Relaxed crystal structures

BaPb3O4 (P-62c), relaxed in r2SCAN:
{"group": "P-62c", "cell": {"a": 7.892, "c": 6.233}, "sites": [["Ba", "2c", "1/3", "2/3", 0.25], ["Pb", "6h", 0.3458, 0.1653, 0.25], ["O", "2d", "2/3", "1/3", 0.25], ["O", "6g", 0.3959, 0, 0]]}

SrPb3O4 (P-62c), relaxed in r2SCAN:
{"group": "P-62c", "cell": {"a": 7.711, "c": 6.122}, "sites": [["Sr", "2c", "1/3", "2/3", 0.25], ["Pb", "6h", 0.3423, 0.1661, 0.25], ["O", "2d", "2/3", "1/3", 0.25], ["O", "6g", 0.4036, 0, 0]]}

CaSn3O4 (P-62c), relaxed in r2SCAN:
{"group": "P-62c", "cell": {"a": 7.342, "c": 5.901}, "sites": [["Ca", "2c", "1/3", "2/3", 0.25], ["Sn", "6h", 0.3392, 0.1649, 0.25], ["O", "2d", "2/3", "1/3", 0.25], ["O", "6g", 0.3944, 0, 0]]}

CaGe3O4 (P-62c), relaxed in r2SCAN:
{"group": "P-62c", "cell": {"a": 6.998, "c": 5.522}, "sites": [["Ca", "2c", "1/3", "2/3", 0.25], ["Ge", "6h", 0.3452, 0.1599, 0.25], ["O", "2d", "2/3", "1/3", 0.25], ["O", "6g", 0.3835, 0, 0]]}

BaGe3O4 (P-62c), relaxed in r2SCAN:
{"group": "P-62c", "cell": {"a": 7.426, "c": 5.694}, "sites": [["Ba", "2c", "1/3", "2/3", 0.25], ["Ge", "6h", 0.3526, 0.1572, 0.25], ["O", "2d", "2/3", "1/3", 0.25], ["O", "6g", 0.3709, 0, 0]]}
